Relaxed point defects in La2HfSe5 (Pnma)

Each is one defect in a periodic cell, named by the atoms that it adds and removes. Nearby atoms may have rearranged, and its site needn't be the most stable one. Unless it was free, the lattice is the bulk crystal's, which may come from another functional.

One interstitial H atom (HHf8La16Se40, charge +1), loosely relaxed in r2SCAN:
65
Lattice="0 8.5546 -7.7688 0 8.5546 7.7688 12.0505 0 0" pbc="T T T"
La 2.07 8.57 -7.317
Se 5.158 8.27 -6.415
Se 11.228 8.299 -5.251
Se 2.5 10.729 -5.126
Se 2.32 6.424 -4.959
Hf 11.925 10.843 -4.556
Se 5.983 10.713 -4.363
La 8.141 8.582 -4.35
La 4.053 8.565 -3.494
La 4.014 4.299 -3.434
Hf 0.127 6.289 -3.355
Se 6.141 6.439 -3.444
La 3.984 12.838 -3.427
Se 9.764 10.747 -2.852
Se 9.595 6.433 -2.678
Se 0.709 8.917 -2.734
Se 0.925 3.946 -2.511
Se 0.868 12.545 -2.55
H 1.76 9.401 -1.741
Se 6.905 4.004 -1.384
Se 6.913 8.877 -1.381
Se 6.89 12.535 -1.38
Se 3.535 6.499 -1.246
Se 3.544 14.978 -1.219
Se 3.752 2.156 -1.083
Se 3.716 10.664 -1.076
Hf 6.135 6.44 -0.573
Hf 6.144 14.976 -0.567
La 9.986 4.319 -0.454
Se 0.124 6.476 -0.51
La 9.971 8.576 -0.451
La 9.996 12.84 -0.476
Se 0.077 14.974 -0.456
Se 12.002 2.196 0.417
La 2.126 4.303 0.421
Se 12.024 10.674 0.436
La 2.086 12.838 0.451
Hf 5.941 2.155 0.554
La 2.125 8.516 0.641
Hf 5.948 10.702 0.568
Se 8.325 6.449 1.064
Se 8.348 14.985 1.071
Se 8.542 2.164 1.208
Se 8.541 10.713 1.218
Se 5.16 4.599 1.355
Se 5.182 8.267 1.389
Se 5.158 13.134 1.36
Se 11.153 4.683 2.463
Se 11.21 8.259 2.505
Se 11.207 13.118 2.507
Se 2.526 10.717 2.69
Se 2.322 6.414 2.844
Hf 11.971 10.678 3.325
La 8.095 4.312 3.421
La 8.107 8.573 3.438
Se 5.988 10.713 3.425
La 8.121 12.849 3.427
Se 6.111 6.429 4.343
La 4.008 8.576 4.378
Hf 0.108 6.441 4.454
Se 9.783 10.712 4.954
Se 9.565 6.435 5.11
Se 0.893 8.862 5.264
Se 6.911 8.867 6.394
La 9.997 8.579 7.301

One interstitial H atom (HHf8La16Se40, charge -1), loosely relaxed in r2SCAN:
65
Lattice="0 8.5546 -7.7688 0 8.5546 7.7688 12.0505 0 0" pbc="T T T"
La 1.997 8.542 -7.365
Se 4.806 8.155 -6.466
H 7.06 9.097 -6.252
Se 11.188 8.284 -5.262
Se 2.486 10.699 -5.134
Se 2.237 6.361 -4.958
Hf 11.953 10.742 -4.464
La 8.139 8.634 -4.38
Se 5.968 10.641 -4.298
La 3.927 8.519 -3.511
La 3.967 12.822 -3.479
La 3.971 4.258 -3.422
Se 6.098 6.432 -3.444
Hf 0.101 6.421 -3.308
Se 9.786 10.743 -2.783
Se 9.564 6.459 -2.655
Se 0.885 3.982 -2.511
Se 0.89 8.862 -2.533
Se 0.928 12.536 -2.536
Se 6.933 3.971 -1.362
Se 6.88 12.539 -1.356
Se 6.95 8.841 -1.343
Se 3.483 14.93 -1.294
Se 3.559 6.419 -1.233
Se 3.8 2.114 -1.077
Se 3.749 10.672 -1.103
Hf 6.153 6.386 -0.568
La 10.033 4.342 -0.465
Se 0.108 6.439 -0.455
Se 0.019 14.948 -0.458
Hf 6.056 14.956 -0.535
La 9.975 8.578 -0.438
La 9.921 12.847 -0.416
Se 12.003 2.191 0.447
La 2.161 4.255 0.417
La 2.089 8.562 0.417
La 2.076 12.824 0.418
Se 11.978 10.711 0.452
Hf 5.922 10.659 0.569
Hf 6.094 1.931 0.688
Se 8.328 6.453 1.095
Se 8.259 14.958 1.112
Se 8.686 2.377 1.257
Se 8.509 10.705 1.256
Se 5.225 4.512 1.388
Se 5.136 8.238 1.366
Se 5.097 13.091 1.365
Se 11.178 4.629 2.54
Se 11.149 8.276 2.521
Se 11.123 13.13 2.538
Se 2.483 10.698 2.643
Se 2.286 6.421 2.778
Hf 11.941 10.703 3.315
La 8.078 4.312 3.432
Se 5.959 10.675 3.444
La 8.109 8.559 3.463
La 8.094 12.846 3.49
La 3.915 8.56 4.316
Se 6.08 6.454 4.367
Hf 0.101 6.405 4.453
Se 9.776 10.692 4.983
Se 9.556 6.434 5.134
Se 0.884 8.85 5.234
Se 6.976 8.809 6.472
La 9.94 8.589 7.382

One interstitial H atom (HHf8La16Se40, atomic moments summing to 0.6 μB), loosely relaxed in r2SCAN:
65
Lattice="0 8.5546 -7.7688 0 8.5546 7.7688 12.0505 0 0" pbc="T T T"
La 1.995 8.567 -7.352
Se 4.991 8.131 -6.422
H 6.639 8.999 -6.32
Se 11.195 8.277 -5.26
Se 2.501 10.685 -5.13
Se 2.285 6.41 -4.973
Hf 11.965 10.724 -4.456
La 8.158 8.613 -4.319
Se 5.954 10.66 -4.326
La 3.945 12.832 -3.462
La 3.975 4.274 -3.43
Se 6.112 6.435 -3.434
La 3.938 8.543 -3.434
Hf 0.115 6.428 -3.312
Se 9.804 10.722 -2.783
Se 9.574 6.438 -2.652
Se 0.903 3.992 -2.521
Se 0.889 8.867 -2.516
Se 0.915 12.541 -2.522
Se 6.904 3.972 -1.362
Se 6.933 8.851 -1.351
Se 6.912 12.503 -1.38
Se 3.553 6.418 -1.224
Se 3.527 14.975 -1.238
Se 3.774 2.124 -1.068
Se 3.753 10.69 -1.09
Hf 6.145 6.407 -0.562
Hf 6.124 14.909 -0.587
Se 0.093 6.429 -0.451
Se 0.046 14.965 -0.46
La 10.003 4.32 -0.445
La 9.984 8.564 -0.427
La 9.955 12.847 -0.423
Se 11.987 2.176 0.447
La 2.121 4.274 0.433
La 2.088 8.565 0.435
La 2.086 12.833 0.434
Se 11.99 10.709 0.454
Hf 6.009 2.069 0.61
Hf 5.934 10.664 0.572
Se 8.321 6.432 1.099
Se 8.283 14.982 1.105
Se 8.606 2.243 1.247
Se 8.522 10.704 1.246
Se 5.194 4.55 1.383
Se 5.152 8.243 1.374
Se 5.146 13.105 1.355
Se 11.182 4.603 2.527
Se 11.165 8.271 2.523
Se 11.163 13.147 2.524
Se 2.496 10.702 2.651
Se 2.285 6.429 2.795
Hf 11.95 10.71 3.317
La 8.099 4.287 3.436
Se 5.965 10.686 3.44
La 8.112 8.564 3.454
La 8.107 12.838 3.465
Se 6.091 6.421 4.342
La 3.944 8.562 4.329
Hf 0.104 6.419 4.452
Se 9.779 10.702 4.985
Se 9.557 6.424 5.123
Se 0.885 8.861 5.244
Se 6.929 8.822 6.437
La 9.954 8.57 7.345
